Relaxed structures: Fm-3m Pd(100) on I-4 ZnIn2Te4(001)

10 cells of Pd(100) on 2 of ZnIn2Te4(001), with [01-3] along [010]; the film is strained by −0.1% and −0.1% in the plane and +0.3% along its normal. The learned potential PET-MAD placed the film on the substrate, for up to three pairs of terminations. DFT then relaxed up to 6 Å on each side of the interface, with the rest of the substrate held and the rest of the film rigid, and the same atoms of each slab alone.

The interface (In16Pd60Te32Zn8), relaxed in r2SCAN+rVV10:
116
Lattice="0 6.1529 0 -12.3058 0 0 0 0 48" pbc="T T F"
Te -7.556 1.841 7.363
Te -10.901 4.318 7.368
Te -1.192 1.985 7.516
Te -4.968 4.168 7.511
In -3.076 6.149 7.862
Zn -9.231 3.079 8.969
In -6.428 0.038 9.064
In -12.042 6.115 9.067
Zn -3.082 3.077 9.165
Te -4.408 1.337 10.694
Te -1.75 4.812 10.695
Te -10.449 1.47 10.769
Te -8.009 4.682 10.774
In -6.153 3.076 12.139
In 0 3.076 12.139
Te -7.782 1.31 13.598
Te -1.629 1.31 13.598
Te -10.677 4.843 13.598
Te -4.524 4.843 13.598
Zn -6.153 0 15.235
Zn 0 0 15.235
In -9.229 3.076 15.235
In -3.077 3.076 15.235
Te -10.996 1.629 16.872
Te -4.843 1.629 16.872
Te -7.463 4.524 16.872
Te -1.31 4.524 16.872
In -9.229 0 18.331
In -3.077 0 18.331
Te -7.6 1.766 19.789
Te -1.447 1.766 19.789
Te -10.859 4.387 19.789
Te -4.705 4.387 19.789
In -6.153 0 21.426
In 0 0 21.426
Zn -9.229 3.076 21.426
Zn -3.077 3.076 21.426
Te -10.54 1.447 23.063
Te -4.387 1.447 23.063
Te -7.919 4.705 23.063
Te -1.766 4.705 23.063
In -6.153 3.076 24.522
In 0 3.076 24.522
Te -1.797 1.629 26.049
Te -10.427 4.515 25.995
Te -7.967 1.538 26.074
Te -4.293 4.593 26.067
Zn -12.166 0.118 26.396
Zn -6.171 6.098 26.882
In -10.721 0.111 28.783
In -3.93 3.82 28.853
Te -7.594 4.888 28.92
In -8.388 2.032 28.964
Te -4.857 0.933 29.145
Te -12.161 2.883 29.138
Te -1.429 5.678 29.11
Pd -1.888 3.639 30.73
Pd -5.585 4.897 30.731
Pd -11.658 4.826 30.833
Pd -9.113 6.049 30.825
Pd -6.745 1.202 30.931
Pd -10.347 2.346 30.892
Pd -0.621 1.181 30.958
Pd -3.166 6.139 30.976
Pd -4.324 2.507 31.099
Pd -7.959 3.571 31.112
Pd -11.027 0.507 32.862
Pd -8.597 1.754 32.939
Pd -2.434 1.843 32.95
Pd -12.29 3.002 32.87
Pd -9.862 4.243 32.918
Pd -3.69 4.277 32.938
Pd -1.232 5.483 32.867
Pd -4.922 0.548 32.955
Pd -6.132 3.045 33.011
Pd -7.359 5.49 32.953
Pd -6.76 1.172 34.907
Pd -0.586 1.166 34.861
Pd -10.465 2.397 34.87
Pd -4.279 2.407 34.905
Pd -8.008 3.633 34.892
Pd -1.81 3.646 34.88
Pd -11.688 4.866 34.862
Pd -5.516 4.876 34.915
Pd -9.233 6.096 34.889
Pd -3.039 6.102 34.883
Pd -11.06 0.56 36.828
Pd -4.908 0.56 36.828
Pd -8.599 1.791 36.828
Pd -2.446 1.791 36.828
Pd -12.291 3.021 36.828
Pd -6.138 3.021 36.828
Pd -9.83 4.252 36.828
Pd -3.677 4.252 36.828
Pd -7.369 5.482 36.828
Pd -1.216 5.482 36.828
Pd -6.754 1.175 38.764
Pd -0.601 1.175 38.764
Pd -10.445 2.405 38.764
Pd -4.292 2.405 38.764
Pd -7.984 3.636 38.764
Pd -1.831 3.636 38.764
Pd -11.676 4.867 38.764
Pd -5.523 4.867 38.764
Pd -9.215 6.097 38.764
Pd -3.062 6.097 38.764
Pd -11.061 0.559 40.688
Pd -4.908 0.559 40.688
Pd -8.6 1.789 40.688
Pd -2.447 1.789 40.688
Pd -12.292 3.02 40.688
Pd -6.139 3.02 40.688
Pd -9.831 4.25 40.688
Pd -3.678 4.25 40.688
Pd -7.369 5.481 40.688
Pd -1.217 5.481 40.688

The strained slab of Fm-3m Pd(100) alone (Pd60), relaxed in r2SCAN+rVV10:
60
Lattice="0 6.1529 0 -12.3058 0 0 0 0 23.04" pbc="T T F"
Pd -6.754 1.18 6.688
Pd -0.601 1.18 6.688
Pd -10.446 2.41 6.688
Pd -4.293 2.41 6.688
Pd -7.985 3.641 6.688
Pd -1.832 3.641 6.688
Pd -11.676 4.872 6.688
Pd -5.524 4.872 6.688
Pd -9.215 6.102 6.688
Pd -3.062 6.102 6.688
Pd -11.061 0.564 8.617
Pd -4.908 0.564 8.617
Pd -8.6 1.795 8.617
Pd -2.447 1.795 8.617
Pd -12.291 3.025 8.617
Pd -6.138 3.025 8.617
Pd -9.83 4.256 8.617
Pd -3.677 4.256 8.617
Pd -7.369 5.487 8.617
Pd -1.216 5.487 8.617
Pd -6.754 1.179 10.557
Pd -0.601 1.179 10.557
Pd -10.446 2.41 10.557
Pd -4.293 2.41 10.557
Pd -7.985 3.64 10.557
Pd -1.832 3.64 10.557
Pd -11.677 4.871 10.557
Pd -5.524 4.871 10.557
Pd -9.215 6.102 10.557
Pd -3.063 6.102 10.557
Pd -11.062 0.564 12.492
Pd -4.909 0.564 12.492
Pd -8.601 1.795 12.492
Pd -2.448 1.795 12.492
Pd -12.293 3.025 12.492
Pd -6.14 3.025 12.492
Pd -9.831 4.256 12.492
Pd -3.678 4.256 12.492
Pd -7.37 5.486 12.492
Pd -1.217 5.486 12.492
Pd -6.755 1.179 14.428
Pd -0.602 1.179 14.428
Pd -10.447 2.409 14.428
Pd -4.294 2.409 14.428
Pd -7.986 3.64 14.428
Pd -1.833 3.64 14.428
Pd -11.677 4.87 14.428
Pd -5.524 4.87 14.428
Pd -9.216 6.101 14.428
Pd -3.063 6.101 14.428
Pd -11.063 0.563 16.352
Pd -4.91 0.563 16.352
Pd -8.602 1.793 16.352
Pd -2.449 1.793 16.352
Pd -12.293 3.024 16.352
Pd -6.14 3.024 16.352
Pd -9.832 4.254 16.352
Pd -3.679 4.254 16.352
Pd -7.371 5.485 16.352
Pd -1.218 5.485 16.352
